Relaxed surfaces of K6OTe2 (P-3m1)

Miller indices refer to the conventional cell with roughly a = 7.7 Å, c = 6.0 Å. A slab's termination, or an adsorbate's site, needn't be the most stable one. Unless it was free, the lattice is the bulk crystal's, which may come from another functional.

A (10-12) slab (24 K, 4 O and 8 Te atoms), relaxed in r2SCAN+rVV10 with the first 14 atoms held:
36
Lattice="7.4947 0 0 0 14.2524 0 0 0 26.9103" pbc="T T F"
Te 3.747 2.236 11.571
K 0 2.297 11.831
O 0 4.858 12.115
K 0 7.419 12.399
Te 3.747 7.48 12.659
K 1.829 13.664 13.139
K 5.666 13.664 13.139
K 1.919 4.392 13.771
K 5.576 4.392 13.771
Te 0 10.577 14.251
K 3.747 10.638 14.511
O 3.747 13.199 14.795
K 3.747 1.508 15.079
Te 0 1.568 15.339
K 1.734 11.059 7.943
K 5.761 11.059 7.943
Te 0 8.127 8.946
K 3.747 8.294 9.163
O 3.747 10.851 9.361
K 3.747 13.597 9.684
Te 0 13.205 10.002
K 1.832 5.183 10.45
K 5.663 5.183 10.45
K 1.855 10.355 11.176
K 5.639 10.355 11.176
K 1.892 7.702 15.734
K 5.603 7.702 15.734
K 1.915 12.874 16.46
K 5.579 12.874 16.46
Te 3.747 4.851 16.908
K 0 4.46 17.226
O 0 7.206 17.55
K 0 9.763 17.747
Te 3.747 9.93 17.964
K 2.013 6.997 18.967
K 5.481 6.997 18.967
